Relaxed structures from a DFT study of CH2CH(C)O adsorbed on Mo(111)

They can include metastable forms and reference structures, such as a clean host or a free molecule. Learned potentials proposed many of the starting structures, and made any amorphous part.

A slab (C3H3Mo84O), relaxed in rev-vdW-DF2 with the first 42 atoms held:
91
Lattice="11.7814 0 0 -5.8907 10.203 0 0 0 25" pbc="T T F"
Mo 9.257 0.486 6
Mo 1.683 1.943 6
Mo 5.891 3.401 6
Mo -1.683 4.859 6
Mo 2.525 6.316 6
Mo 6.732 7.774 6
Mo -0.841 9.231 6
Mo 6.732 0.972 6.909
Mo -0.841 2.429 6.909
Mo 3.366 3.887 6.909
Mo 7.574 5.344 6.909
Mo 0 6.802 6.909
Mo 4.208 8.26 6.909
Mo -3.366 9.717 6.909
Mo 0 0 7.818
Mo 4.208 1.458 7.818
Mo 8.415 2.915 7.818
Mo 0.842 4.373 7.818
Mo 5.049 5.83 7.818
Mo -2.525 7.288 7.818
Mo 1.683 8.745 7.818
Mo 9.257 0.486 8.727
Mo 1.683 1.943 8.727
Mo 5.891 3.401 8.727
Mo -1.683 4.859 8.727
Mo 2.525 6.316 8.727
Mo 6.732 7.774 8.727
Mo -0.841 9.231 8.727
Mo 6.732 0.972 9.636
Mo -0.841 2.429 9.636
Mo 3.366 3.887 9.636
Mo 7.574 5.344 9.636
Mo 0 6.802 9.636
Mo 4.208 8.26 9.636
Mo -3.366 9.717 9.636
Mo 0 0 10.545
Mo 4.208 1.458 10.545
Mo 8.415 2.915 10.545
Mo 0.842 4.373 10.545
Mo 5.049 5.83 10.545
Mo -2.525 7.288 10.545
Mo 1.683 8.745 10.545
Mo 2.519 6.321 11.447
Mo 9.258 0.486 11.465
Mo 1.686 1.948 11.459
Mo 5.887 3.408 11.472
Mo -1.685 4.859 11.469
Mo 6.726 7.767 11.466
Mo -0.832 9.225 11.467
Mo 6.726 0.972 12.396
Mo -0.839 2.433 12.403
Mo 3.37 3.871 12.362
Mo 7.566 5.337 12.405
Mo -0.014 6.794 12.399
Mo 4.207 8.256 12.389
Mo -3.36 9.704 12.385
Mo -0.001 0.006 13.285
Mo 4.205 1.456 13.29
Mo 8.413 2.913 13.302
Mo 0.835 4.371 13.304
Mo 5.019 5.825 13.324
Mo -2.526 7.28 13.294
Mo 1.692 8.735 13.31
Mo 1.687 1.924 14.247
Mo 2.498 6.296 14.175
Mo 9.229 0.502 14.26
Mo 5.88 3.394 14.299
Mo -1.693 4.859 14.279
Mo 6.736 7.743 14.266
Mo -0.829 9.206 14.282
Mo 6.712 0.978 15.028
Mo -0.83 2.438 15.033
Mo 7.55 5.325 15.047
Mo -3.37 9.701 15.003
Mo 3.329 3.812 15.071
Mo -0.07 6.777 15.113
Mo 4.278 8.349 15.06
Mo 0.034 0.033 15.758
Mo 4.222 1.384 15.758
Mo 8.409 2.919 15.75
Mo 0.907 4.378 15.799
Mo 4.94 5.871 15.796
Mo -2.585 7.303 15.764
Mo 1.719 8.731 15.765
C 3.04 7.005 16.174
O 0.887 6.12 16.975
C 2.87 4.748 17.213
C 2.344 6.201 17.254
H 3.939 4.715 17.562
H 2.39 4.127 18
H 2.437 6.665 18.256

A slab (C3H3Mo84O), relaxed in rev-vdW-DF2 with the first 42 atoms held:
91
Lattice="11.7814 0 0 -5.8907 10.203 0 0 0 25" pbc="T T F"
Mo 9.257 0.486 6
Mo 1.683 1.943 6
Mo 5.891 3.401 6
Mo -1.683 4.859 6
Mo 2.525 6.316 6
Mo 6.732 7.774 6
Mo -0.841 9.231 6
Mo 6.732 0.972 6.909
Mo -0.841 2.429 6.909
Mo 3.366 3.887 6.909
Mo 7.574 5.344 6.909
Mo 0 6.802 6.909
Mo 4.208 8.26 6.909
Mo -3.366 9.717 6.909
Mo 0 0 7.818
Mo 4.208 1.458 7.818
Mo 8.415 2.915 7.818
Mo 0.842 4.373 7.818
Mo 5.049 5.83 7.818
Mo -2.525 7.288 7.818
Mo 1.683 8.745 7.818
Mo 9.257 0.486 8.727
Mo 1.683 1.943 8.727
Mo 5.891 3.401 8.727
Mo -1.683 4.859 8.727
Mo 2.525 6.316 8.727
Mo 6.732 7.774 8.727
Mo -0.841 9.231 8.727
Mo 6.732 0.972 9.636
Mo -0.841 2.429 9.636
Mo 3.366 3.887 9.636
Mo 7.574 5.344 9.636
Mo 0 6.802 9.636
Mo 4.208 8.26 9.636
Mo -3.366 9.717 9.636
Mo 0 0 10.545
Mo 4.208 1.458 10.545
Mo 8.415 2.915 10.545
Mo 0.842 4.373 10.545
Mo 5.049 5.83 10.545
Mo -2.525 7.288 10.545
Mo 1.683 8.745 10.545
Mo 9.262 0.489 11.456
Mo 1.676 1.953 11.476
Mo 5.887 3.402 11.468
Mo -1.688 4.859 11.451
Mo 2.523 6.31 11.462
Mo 6.743 7.768 11.471
Mo -0.843 9.23 11.464
Mo 6.726 0.967 12.394
Mo -0.845 2.415 12.39
Mo 3.357 3.88 12.407
Mo 7.563 5.336 12.399
Mo 0.005 6.796 12.383
Mo 4.216 8.25 12.384
Mo -3.376 9.719 12.396
Mo 4.198 1.463 13.299
Mo 8.411 2.898 13.286
Mo 0.812 4.374 13.324
Mo 5.057 5.82 13.3
Mo -2.512 7.277 13.308
Mo 1.69 8.752 13.275
Mo 5.881 10.201 13.293
Mo -1.713 4.833 14.194
Mo 2.548 6.3 14.248
Mo 9.256 0.481 14.256
Mo 1.65 1.942 14.294
Mo 5.889 3.39 14.281
Mo 6.745 7.755 14.296
Mo -0.876 9.241 14.26
Mo 6.709 0.942 15.016
Mo 3.329 3.877 15.041
Mo 0.103 6.887 15.04
Mo 4.21 8.239 15.007
Mo -3.387 9.736 15.026
Mo -0.864 2.366 15.11
Mo 7.521 5.29 15.109
Mo 4.185 1.459 15.747
Mo 8.373 2.899 15.763
Mo 0.725 4.391 15.823
Mo 4.997 5.838 15.766
Mo -2.478 7.273 15.759
Mo 1.722 8.779 15.757
Mo 5.894 10.125 15.763
C -1.14 5.605 16.172
O -0.79 3.396 17.016
C 8.718 4.471 17.304
C -1.534 4.653 17.286
H 8.262 5.495 17.407
H 8.363 3.941 18.214
H -1.154 4.99 18.271

A slab (C3H3Mo84O), relaxed in rev-vdW-DF2 with the first 42 atoms held:
91
Lattice="11.7814 0 0 -5.8907 10.203 0 0 0 25" pbc="T T F"
Mo 9.257 0.486 6
Mo 1.683 1.943 6
Mo 5.891 3.401 6
Mo -1.683 4.859 6
Mo 2.525 6.316 6
Mo 6.732 7.774 6
Mo -0.841 9.231 6
Mo 6.732 0.972 6.909
Mo -0.841 2.429 6.909
Mo 3.366 3.887 6.909
Mo 7.574 5.344 6.909
Mo 0 6.802 6.909
Mo 4.208 8.26 6.909
Mo -3.366 9.717 6.909
Mo 0 0 7.818
Mo 4.208 1.458 7.818
Mo 8.415 2.915 7.818
Mo 0.842 4.373 7.818
Mo 5.049 5.83 7.818
Mo -2.525 7.288 7.818
Mo 1.683 8.745 7.818
Mo 9.257 0.486 8.727
Mo 1.683 1.943 8.727
Mo 5.891 3.401 8.727
Mo -1.683 4.859 8.727
Mo 2.525 6.316 8.727
Mo 6.732 7.774 8.727
Mo -0.841 9.231 8.727
Mo 6.732 0.972 9.636
Mo -0.841 2.429 9.636
Mo 3.366 3.887 9.636
Mo 7.574 5.344 9.636
Mo 0 6.802 9.636
Mo 4.208 8.26 9.636
Mo -3.366 9.717 9.636
Mo 0 0 10.545
Mo 4.208 1.458 10.545
Mo 8.415 2.915 10.545
Mo 0.842 4.373 10.545
Mo 5.049 5.83 10.545
Mo -2.525 7.288 10.545
Mo 1.683 8.745 10.545
Mo 9.261 0.481 11.463
Mo 1.684 1.935 11.472
Mo 5.888 3.41 11.468
Mo -1.682 4.855 11.466
Mo 2.528 6.318 11.471
Mo 6.731 7.773 11.454
Mo -0.842 9.234 11.459
Mo 6.727 0.968 12.387
Mo -0.84 2.417 12.399
Mo 3.364 3.882 12.398
Mo 7.576 5.344 12.399
Mo 0.006 6.796 12.404
Mo 4.207 8.259 12.393
Mo -3.357 9.713 12.379
Mo 4.204 1.446 13.299
Mo 8.409 2.912 13.284
Mo 0.837 4.366 13.296
Mo 5.045 5.857 13.312
Mo -2.514 7.299 13.267
Mo 1.67 8.743 13.297
Mo 5.897 10.176 13.306
Mo 6.791 7.772 14.25
Mo 9.242 0.5 14.256
Mo 1.69 1.939 14.27
Mo 5.873 3.402 14.273
Mo -1.676 4.871 14.262
Mo 2.52 6.29 14.283
Mo -0.866 9.207 14.27
Mo 6.723 0.973 15.009
Mo -0.839 2.411 15.021
Mo 3.356 3.867 15.03
Mo 7.596 5.298 15.018
Mo 0.016 6.783 15.028
Mo 4.103 8.291 15.071
Mo -3.334 9.759 15.103
Mo 8.403 2.879 15.742
Mo 0.83 4.348 15.748
Mo 4.252 1.506 15.77
Mo 5.073 5.884 15.766
Mo -2.579 7.215 15.816
Mo 1.633 8.768 15.769
Mo 5.899 10.127 15.782
C 5.895 7.895 16.235
C -4.355 9.583 17.323
O -3.763 7.288 17.362
C 6.87 8.136 17.423
H -3.332 9.609 17.736
H 0.979 0.135 17.929
H 6.354 7.949 18.386

A slab (C3H3Mo84O), relaxed in rev-vdW-DF2 with the first 42 atoms held:
91
Lattice="11.7814 0 0 -5.8907 10.203 0 0 0 25" pbc="T T F"
Mo 9.257 0.486 6
Mo 1.683 1.943 6
Mo 5.891 3.401 6
Mo -1.683 4.859 6
Mo 2.525 6.316 6
Mo 6.732 7.774 6
Mo -0.841 9.231 6
Mo 6.732 0.972 6.909
Mo -0.841 2.429 6.909
Mo 3.366 3.887 6.909
Mo 7.574 5.344 6.909
Mo 0 6.802 6.909
Mo 4.208 8.26 6.909
Mo -3.366 9.717 6.909
Mo 0 0 7.818
Mo 4.208 1.458 7.818
Mo 8.415 2.915 7.818
Mo 0.842 4.373 7.818
Mo 5.049 5.83 7.818
Mo -2.525 7.288 7.818
Mo 1.683 8.745 7.818
Mo 9.257 0.486 8.727
Mo 1.683 1.943 8.727
Mo 5.891 3.401 8.727
Mo -1.683 4.859 8.727
Mo 2.525 6.316 8.727
Mo 6.732 7.774 8.727
Mo -0.841 9.231 8.727
Mo 6.732 0.972 9.636
Mo -0.841 2.429 9.636
Mo 3.366 3.887 9.636
Mo 7.574 5.344 9.636
Mo 0 6.802 9.636
Mo 4.208 8.26 9.636
Mo -3.366 9.717 9.636
Mo 0 0 10.545
Mo 4.208 1.458 10.545
Mo 8.415 2.915 10.545
Mo 0.842 4.373 10.545
Mo 5.049 5.83 10.545
Mo -2.525 7.288 10.545
Mo 1.683 8.745 10.545
Mo 9.252 0.486 11.451
Mo 1.682 1.938 11.462
Mo 5.902 3.395 11.471
Mo -1.685 4.857 11.464
Mo 2.53 6.319 11.456
Mo 6.725 7.783 11.476
Mo -0.845 9.232 11.468
Mo 6.722 0.964 12.4
Mo -0.837 2.423 12.382
Mo 3.374 3.878 12.384
Mo 7.563 5.347 12.396
Mo -0.006 6.796 12.394
Mo 4.204 8.246 12.39
Mo -3.375 9.711 12.407
Mo 11.751 0.001 13.324
Mo 4.216 1.448 13.3
Mo 8.428 2.904 13.308
Mo 0.848 4.379 13.275
Mo 5.039 5.829 13.293
Mo -2.535 7.294 13.299
Mo 1.679 8.729 13.286
Mo 9.226 0.46 14.194
Mo 1.706 1.928 14.248
Mo 5.904 3.383 14.296
Mo -1.718 4.867 14.26
Mo 2.523 6.313 14.257
Mo 6.699 7.772 14.294
Mo -0.842 9.22 14.281
Mo -0.739 2.513 15.04
Mo 3.368 3.867 15.006
Mo 7.553 5.365 15.027
Mo -0.024 6.771 15.016
Mo -3.404 9.707 15.04
Mo 6.68 0.919 15.108
Mo 4.185 8.197 15.112
Mo -2.548 7.289 15.747
Mo 11.666 0.019 15.822
Mo 4.156 1.465 15.766
Mo 8.462 2.901 15.76
Mo 0.881 4.406 15.757
Mo 5.052 5.753 15.763
Mo 1.636 8.728 15.762
C 9.8 1.233 16.175
O 4.267 9.227 17.017
C 7.882 0.09 17.307
C 9.41 0.277 17.288
H 7.428 1.112 17.418
H 1.639 9.758 18.215
H 9.788 0.616 18.273
